Relaxed surfaces of La3Sn4 (Cmcm)

Miller indices refer to the conventional cell with roughly a = 4.6 Å, b = 12.0 Å, c = 16.0 Å. A slab's termination, or an adsorbate's site, needn't be the most stable one. Unless it was free, the lattice is the bulk crystal's, which may come from another functional.

A (010) slab with O added as an adsorbate (24 La, 1 O and 32 Sn atoms), relaxed in RPBE with the first 40 atoms held:
57
Lattice="9.2285 0 0 0 16.2084 0 0 0 27.7537" pbc="T T F"
Sn 0 8.53 7.12
Sn 0 15.783 7.12
La 0 12.156 7.156
La 4.614 12.156 7.21
Sn 2.435 9.879 7.934
Sn 6.793 9.879 7.934
Sn 2.435 14.434 7.934
Sn 6.793 14.434 7.934
La 2.208 1.54 8.821
La 7.02 1.54 8.821
La 2.208 6.564 8.821
La 7.02 6.564 8.821
Sn 4.614 4.052 9.078
Sn 0 4.052 9.174
Sn 2.28 12.156 9.913
Sn 6.949 12.156 9.913
La 0 9.698 10.542
La 0 14.615 10.542
La 4.614 9.699 10.598
La 4.614 14.613 10.598
Sn 4.614 1.769 11.121
Sn 4.614 6.335 11.121
Sn 0 1.773 11.26
Sn 0 6.332 11.26
La 2.325 4.052 12.025
La 6.904 4.052 12.025
Sn 2.303 0 12.627
Sn 6.926 0 12.627
Sn 2.303 8.104 12.627
Sn 6.926 8.104 12.627
La 2.325 12.156 13.229
La 6.904 12.156 13.229
Sn 0 9.877 13.994
Sn 0 14.436 13.994
Sn 4.614 9.874 14.132
Sn 4.614 14.439 14.132
La 0 1.593 14.712
La 4.614 1.595 14.656
La 0 6.511 14.712
La 4.614 6.509 14.656
Sn 2.276 4.052 15.423
Sn 7.005 4.052 15.353
Sn 0.061 12.156 16.067
Sn 4.584 12.156 16.171
La 2.217 9.609 16.446
La 2.217 14.704 16.446
La 7.036 9.731 16.463
La 7.036 14.581 16.463
Sn 6.747 1.582 17.055
Sn 6.747 6.522 17.055
Sn 2.443 1.828 17.389
Sn 2.443 6.276 17.389
Sn 9.192 0.458 18.156
Sn 9.192 7.646 18.156
La 4.957 4.052 18.433
La 8.749 4.052 18.529
O 6.832 4.052 19.488

A (010) slab (24 La and 32 Sn atoms), relaxed in RPBE with the first 40 atoms held:
56
Lattice="9.2285 0 0 0 16.2084 0 0 0 27.7537" pbc="T T F"
Sn 0 8.53 7.12
Sn 0 15.783 7.12
La 0 12.156 7.156
La 4.614 12.156 7.21
Sn 2.435 9.879 7.934
Sn 6.793 9.879 7.934
Sn 2.435 14.434 7.934
Sn 6.793 14.434 7.934
La 2.208 1.54 8.821
La 7.02 1.54 8.821
La 2.208 6.564 8.821
La 7.02 6.564 8.821
Sn 4.614 4.052 9.078
Sn 0 4.052 9.174
Sn 2.28 12.156 9.913
Sn 6.949 12.156 9.913
La 0 9.698 10.542
La 0 14.615 10.542
La 4.614 9.699 10.598
La 4.614 14.613 10.598
Sn 4.614 1.769 11.121
Sn 4.614 6.335 11.121
Sn 0 1.773 11.26
Sn 0 6.332 11.26
La 2.325 4.052 12.025
La 6.904 4.052 12.025
Sn 2.303 0 12.627
Sn 6.926 0 12.627
Sn 2.303 8.104 12.627
Sn 6.926 8.104 12.627
La 2.325 12.156 13.229
La 6.904 12.156 13.229
Sn 0 9.877 13.994
Sn 0 14.436 13.994
Sn 4.614 9.874 14.132
Sn 4.614 14.439 14.132
La 0 1.593 14.712
La 4.614 1.595 14.656
La 0 6.511 14.712
La 4.614 6.509 14.656
Sn 6.952 4.052 15.34
Sn 2.285 4.052 15.352
Sn 0.002 12.156 16.075
Sn 4.615 12.156 16.175
La 2.208 9.642 16.432
La 7.023 9.643 16.432
La 2.208 14.67 16.432
La 7.023 14.669 16.432
Sn 2.44 1.774 17.324
Sn 6.797 1.776 17.308
Sn 2.44 6.33 17.324
Sn 6.797 6.329 17.308
La 4.621 4.052 18.048
Sn 0.003 0.428 18.144
La 0.01 4.052 18.101
Sn 0.003 7.676 18.144
